Relaxed structures from a DFT study of HBr adsorbed on amorphous SiO2 with 4.1 Si-CH3 per nm²

They can include metastable forms and reference structures, such as a clean host or a free molecule. Learned potentials proposed many of the starting structures, and made any amorphous part.

A slab (BrC6H25O54Si29), relaxed in r2SCAN+rVV10 with the first 34 atoms held:
115
Lattice="12.0481 0 0 -0.1842 12.0409 0 0 0 28" pbc="T T F"
H 6.495 8.504 5
H 1.397 2.37 5.221
H 5.891 4.253 5.189
H 11.44 11.547 5.236
O 0.269 11.591 5.618
O 0.771 2.226 5.933
O 8.161 3.645 6.092
H 10.633 4.226 6.212
Si 6.606 3.958 6.436
Si 6.571 8.685 6.449
Si 0.771 0.764 6.654
O 7.192 10.182 6.744
H 2.94 4.14 6.884
Si 9.444 3.98 7.027
O 5.941 2.668 7.147
O 7.549 7.546 7.092
O 5.076 8.57 7.086
O 2.237 0.405 7.21
O 6.488 5.182 7.481
O 9.145 0.083 7.704
O 11.695 0.874 7.784
O 9.067 5.368 7.81
O 3.884 10.753 7.875
O 9.703 2.679 7.951
Si 7.654 6.183 7.968
Si 7.948 10.878 8
Si 3.326 0.06 8.346
Si 10.2 1.178 8.301
Si 4.285 9.267 8.312
O 8.806 9.659 8.647
O 2.967 8.441 8.835
O 6.863 11.426 9.101
O 5.329 9.28 9.562
O 2.308 11.819 9.685
Si 2.993 4.306 8.334
O 2.993 5.901 8.478
O 4.471 1.162 8.658
Si 5.354 2.519 8.665
O 4.36 3.741 8.985
O 1.771 3.637 9.168
O 7.334 6.456 9.528
Si 2.852 7.03 9.594
O 6.511 2.628 9.814
O 10.333 1.086 9.901
Si 9.227 9.488 10.203
O 1.425 6.818 10.338
O 10.706 10.05 10.437
O 11.709 3.269 10.592
O 4.15 7.03 10.581
Si 1.281 3.341 10.687
O 9.049 7.977 10.716
Si 7.109 11.458 10.709
O 9.017 3.144 10.818
Si 10.439 2.332 10.934
Si 4.989 8.395 10.917
Si 7.571 2.412 11.021
Si 7.713 7.087 10.964
Si 2.028 0.322 11.131
O 7.923 0.845 11.06
O 8.206 10.359 11.093
O 1.977 1.954 11.2
O 0.342 11.858 11.366
O 6.432 7.958 11.513
O 1.658 4.596 11.68
O 5.889 11.23 11.747
Si 1.174 6.157 11.805
Si 11.461 10.608 11.751
O 3.988 9.246 11.861
O 8.077 5.989 12.069
O 0.336 9.358 12.194
O 2.804 11.66 12.236
O 10.72 1.764 12.407
O 11.723 6.208 12.436
O 7.053 2.725 12.535
O 1.956 7.203 12.797
Si 3.384 10.306 12.931
O 10.413 11.186 12.865
H 10.405 4.31 13.149
H 8.938 3.426 13.292
Si 1.165 8.549 13.326
Si 5.994 11.197 13.404
Si 10.312 0.643 13.504
Si 8.578 5.828 13.622
C 9.492 4.23 13.741
H 8.308 10.329 13.683
O 8.74 0.942 13.835
H 7.074 9.083 13.772
O 6.185 0.691 13.927
Si 7.355 1.816 13.891
O 2.271 9.582 13.863
O 4.56 10.681 13.948
Si 11.334 6.641 14.001
O 9.739 6.938 14.012
C 7.314 10.108 14.059
H 4.363 1.477 14.313
H 6.301 5.407 14.434
O 0.064 8.037 14.388
Br 3.264 2.342 14.632
H 6.742 7.103 14.608
C 7.112 6.081 14.716
H 0.341 0.734 14.789
H 9.77 3.961 14.758
H -0.013 4.381 14.802
C 11.325 0.821 15.024
C -0.06 5.391 15.206
H 7.321 10.164 15.15
H 11.165 1.788 15.503
C 7.154 2.739 15.466
H 6.156 3.181 15.506
H 0.952 5.693 15.481
H 11.08 0.038 15.745
H 7.885 3.516 15.66
H 7.345 5.922 15.77
H 11.397 5.366 16.124
H 7.213 2.002 16.271

A slab (BrC6H25O54Si29), relaxed in r2SCAN+rVV10 with the first 34 atoms held:
115
Lattice="12.0481 0 0 -0.1842 12.0409 0 0 0 28" pbc="T T F"
H 6.495 8.504 5
H 1.397 2.37 5.221
H 5.891 4.253 5.189
H 11.44 11.547 5.236
O 0.269 11.591 5.618
O 0.771 2.226 5.933
O 8.161 3.645 6.092
H 10.633 4.226 6.212
Si 6.606 3.958 6.436
Si 6.571 8.685 6.449
Si 0.771 0.764 6.654
O 7.192 10.182 6.744
H 2.94 4.14 6.884
Si 9.444 3.98 7.027
O 5.941 2.668 7.147
O 7.549 7.546 7.092
O 5.076 8.57 7.086
O 2.237 0.405 7.21
O 6.488 5.182 7.481
O 9.145 0.083 7.704
O 11.695 0.874 7.784
O 9.067 5.368 7.81
O 3.884 10.753 7.875
O 9.703 2.679 7.951
Si 7.654 6.183 7.968
Si 7.948 10.878 8
Si 3.326 0.06 8.346
Si 10.2 1.178 8.301
Si 4.285 9.267 8.312
O 8.806 9.659 8.647
O 2.967 8.441 8.835
O 6.863 11.426 9.101
O 5.329 9.28 9.562
O 2.308 11.819 9.685
Si 3.002 4.311 8.332
O 3.01 5.905 8.471
O 4.47 1.163 8.657
Si 5.358 2.515 8.667
O 4.362 3.738 8.988
O 1.772 3.656 9.168
O 7.331 6.455 9.527
Si 2.858 7.029 9.59
O 6.511 2.622 9.817
O 10.337 1.09 9.9
Si 9.223 9.485 10.204
O 1.427 6.794 10.326
O 10.702 10.05 10.439
O 11.702 3.283 10.579
O 4.148 7.031 10.586
Si 1.27 3.339 10.675
O 9.045 7.973 10.715
Si 7.105 11.456 10.712
O 9.014 3.144 10.82
Si 10.436 2.337 10.933
Si 4.984 8.401 10.919
Si 7.57 2.405 11.03
Si 7.707 7.087 10.964
Si 2.027 0.32 11.131
O 7.928 0.84 11.06
O 8.202 10.354 11.093
O 1.972 1.96 11.197
O 0.338 11.863 11.352
O 6.426 7.959 11.512
O 1.658 4.587 11.697
Si 11.459 10.615 11.748
O 5.885 11.225 11.746
Si 1.166 6.162 11.802
O 3.972 9.252 11.849
O 8.066 5.988 12.07
O 0.342 9.366 12.185
O 2.794 11.666 12.245
O 10.742 1.776 12.403
O 11.716 6.205 12.429
O 7.055 2.717 12.54
O 1.952 7.204 12.789
Si 3.385 10.312 12.933
O 10.42 11.199 12.865
H 10.398 4.316 13.162
H 8.925 3.439 13.292
H 2.659 3.76 13.313
Si 1.164 8.556 13.32
Si 5.999 11.188 13.409
Si 10.329 0.66 13.506
Si 8.568 5.835 13.624
C 9.482 4.238 13.747
H 7.111 9.066 13.693
H 8.318 10.34 13.712
O 8.768 0.972 13.848
O 6.221 0.665 13.941
Si 7.354 1.807 13.901
O 2.27 9.582 13.863
O 4.567 10.661 13.947
Si 11.323 6.648 13.995
O 9.731 6.95 13.998
C 7.316 10.079 14.041
Br 3.225 3.03 14.403
O 0.057 8.043 14.375
H 6.295 5.418 14.453
H 6.735 7.116 14.608
C 7.107 6.096 14.722
H 0.376 0.741 14.764
H 9.749 3.962 14.765
H -0.047 4.388 14.831
C 11.363 0.834 15.013
H 7.286 10.078 15.134
C -0.071 5.408 15.207
H 11.213 1.805 15.488
C 7.139 2.745 15.467
H 6.147 3.2 15.477
H 0.952 5.693 15.461
H 11.123 0.058 15.742
H 7.873 3.516 15.674
H 7.348 5.947 15.775
H 11.4 5.417 16.135
H 7.171 2.013 16.277

A slab (BrC6H25O54Si29), relaxed in r2SCAN+rVV10 with the first 34 atoms held:
115
Lattice="12.0481 0 0 -0.1842 12.0409 0 0 0 28" pbc="T T F"
H 6.495 8.504 5
H 1.397 2.37 5.221
H 5.891 4.253 5.189
H 11.44 11.547 5.236
O 0.269 11.591 5.618
O 0.771 2.226 5.933
O 8.161 3.645 6.092
H 10.633 4.226 6.212
Si 6.606 3.958 6.436
Si 6.571 8.685 6.449
Si 0.771 0.764 6.654
O 7.192 10.182 6.744
H 2.94 4.14 6.884
Si 9.444 3.98 7.027
O 5.941 2.668 7.147
O 7.549 7.546 7.092
O 5.076 8.57 7.086
O 2.237 0.405 7.21
O 6.488 5.182 7.481
O 9.145 0.083 7.704
O 11.695 0.874 7.784
O 9.067 5.368 7.81
O 3.884 10.753 7.875
O 9.703 2.679 7.951
Si 7.654 6.183 7.968
Si 7.948 10.878 8
Si 3.326 0.06 8.346
Si 10.2 1.178 8.301
Si 4.285 9.267 8.312
O 8.806 9.659 8.647
O 2.967 8.441 8.835
O 6.863 11.426 9.101
O 5.329 9.28 9.562
O 2.308 11.819 9.685
Si 2.999 4.303 8.335
O 2.98 5.896 8.486
O 4.466 1.167 8.661
Si 5.358 2.518 8.666
O 4.369 3.746 8.986
O 1.784 3.61 9.165
O 7.33 6.455 9.527
Si 2.847 7.032 9.597
O 6.513 2.622 9.815
O 10.332 1.082 9.901
Si 9.224 9.485 10.204
O 1.42 6.818 10.342
O 10.704 10.048 10.439
O 11.712 3.259 10.577
O 4.147 7.029 10.582
Si 1.278 3.338 10.681
O 9.044 7.974 10.714
Si 7.104 11.453 10.712
O 9.018 3.139 10.822
Si 10.438 2.327 10.935
Si 4.982 8.398 10.917
Si 7.571 2.406 11.029
Si 7.706 7.087 10.964
Si 2.027 0.312 11.132
O 7.922 0.839 11.065
O 8.205 10.356 11.093
O 1.991 1.958 11.233
O 0.338 11.863 11.352
O 6.424 7.959 11.512
O 1.66 4.593 11.671
O 5.884 11.215 11.743
Si 1.172 6.157 11.811
O 3.967 9.25 11.846
Si 11.457 10.613 11.75
O 8.066 5.987 12.068
O 0.342 9.368 12.191
O 2.798 11.667 12.25
O 10.741 1.771 12.407
O 11.724 6.196 12.446
O 7.049 2.723 12.537
O 1.954 7.204 12.799
Si 3.386 10.306 12.936
O 10.417 11.198 12.865
H 2.91 2.522 13.175
H 10.401 4.313 13.174
H 8.923 3.442 13.293
Si 1.164 8.553 13.325
Si 6.001 11.184 13.405
Si 10.322 0.656 13.51
Si 8.568 5.837 13.623
H 7.117 9.067 13.704
H 8.322 10.343 13.708
O 8.76 0.973 13.845
C 9.479 4.238 13.752
O 6.213 0.665 13.923
Si 7.346 1.808 13.895
O 2.268 9.584 13.866
O 4.572 10.652 13.946
Si 11.322 6.648 14.005
O 9.728 6.954 13.995
C 7.322 10.084 14.043
O 0.056 8.045 14.381
H 6.301 5.407 14.454
Br 3.028 2.765 14.575
H 6.72 7.112 14.587
C 7.104 6.098 14.716
H 0.358 0.718 14.791
H 9.739 3.962 14.772
H -0.044 4.398 14.854
C 11.344 0.822 15.025
H 7.296 10.092 15.135
C 11.948 5.415 15.237
H 11.2 1.795 15.498
C 7.123 2.742 15.461
H 6.109 3.146 15.487
H 0.909 5.716 15.528
H 7.823 3.547 15.651
H 11.086 0.048 15.751
H 7.344 5.965 15.773
H 11.336 5.41 16.142
H 7.203 2.016 16.275

A slab (BrC6H25O54Si29), relaxed in r2SCAN+rVV10 with the first 34 atoms held:
115
Lattice="12.0481 0 0 -0.1842 12.0409 0 0 0 28" pbc="T T F"
H 6.495 8.504 5
H 1.397 2.37 5.221
H 5.891 4.253 5.189
H 11.44 11.547 5.236
O 0.269 11.591 5.618
O 0.771 2.226 5.933
O 8.161 3.645 6.092
H 10.633 4.226 6.212
Si 6.606 3.958 6.436
Si 6.571 8.685 6.449
Si 0.771 0.764 6.654
O 7.192 10.182 6.744
H 2.94 4.14 6.884
Si 9.444 3.98 7.027
O 5.941 2.668 7.147
O 7.549 7.546 7.092
O 5.076 8.57 7.086
O 2.237 0.405 7.21
O 6.488 5.182 7.481
O 9.145 0.083 7.704
O 11.695 0.874 7.784
O 9.067 5.368 7.81
O 3.884 10.753 7.875
O 9.703 2.679 7.951
Si 7.654 6.183 7.968
Si 7.948 10.878 8
Si 3.326 0.06 8.346
Si 10.2 1.178 8.301
Si 4.285 9.267 8.312
O 8.806 9.659 8.647
O 2.967 8.441 8.835
O 6.863 11.426 9.101
O 5.329 9.28 9.562
O 2.308 11.819 9.685
Si 2.997 4.304 8.335
O 2.989 5.899 8.478
O 4.469 1.165 8.658
Si 5.357 2.518 8.666
O 4.366 3.744 8.985
O 1.778 3.628 9.17
O 7.335 6.453 9.53
Si 2.849 7.03 9.592
O 6.515 2.624 9.812
O 10.333 1.085 9.902
Si 9.223 9.488 10.204
O 1.42 6.815 10.334
O 10.702 10.05 10.439
O 11.711 3.268 10.586
O 4.147 7.028 10.581
Si 1.282 3.337 10.687
O 9.045 7.977 10.717
Si 7.102 11.456 10.711
O 9.019 3.141 10.821
Si 10.441 2.33 10.936
Si 4.98 8.398 10.916
Si 7.572 2.408 11.025
Si 7.706 7.091 10.964
Si 2.026 0.319 11.131
O 7.921 0.84 11.066
O 8.201 10.356 11.093
O 1.978 1.954 11.214
O 0.338 11.859 11.357
O 6.423 7.958 11.512
O 1.659 4.594 11.679
O 5.878 11.221 11.738
Si 1.172 6.154 11.801
O 3.968 9.247 11.848
Si 11.455 10.614 11.751
O 8.071 6.002 12.08
O 0.33 9.363 12.198
O 2.793 11.662 12.247
O 10.734 1.771 12.411
O 11.72 6.195 12.438
O 7.052 2.73 12.534
O 1.95 7.202 12.793
Si 3.384 10.306 12.932
O 10.409 11.196 12.863
H 10.399 4.317 13.179
H 8.914 3.46 13.293
Si 1.165 8.552 13.323
Si 5.993 11.193 13.4
Si 10.314 0.654 13.51
Si 8.569 5.846 13.632
H 7.108 9.081 13.681
H 8.315 10.357 13.713
O 8.753 0.976 13.847
C 9.478 4.248 13.758
O 6.202 0.675 13.917
Si 7.341 1.812 13.891
O 2.269 9.581 13.864
O 4.567 10.657 13.944
Si 11.345 6.634 14.001
O 9.744 6.964 14.011
C 7.312 10.092 14.036
O 0.065 8.033 14.385
H 6.306 5.463 14.489
H 6.765 7.157 14.635
C 7.127 6.133 14.746
H 0.344 0.703 14.8
H 9.733 3.966 14.777
H -0.063 4.377 14.863
C 11.33 0.808 15.031
H 7.278 10.087 15.127
C -0.082 5.4 15.231
H 11.18 1.774 15.517
C 7.11 2.751 15.453
H 6.092 3.146 15.483
H 0.937 5.687 15.497
H 7.8 3.566 15.64
H 9.476 8.176 15.56
H 11.067 0.024 15.745
H 7.38 5.987 15.798
H 11.374 5.429 16.149
H 7.199 2.031 16.271
Br 9.45 8.7 16.897
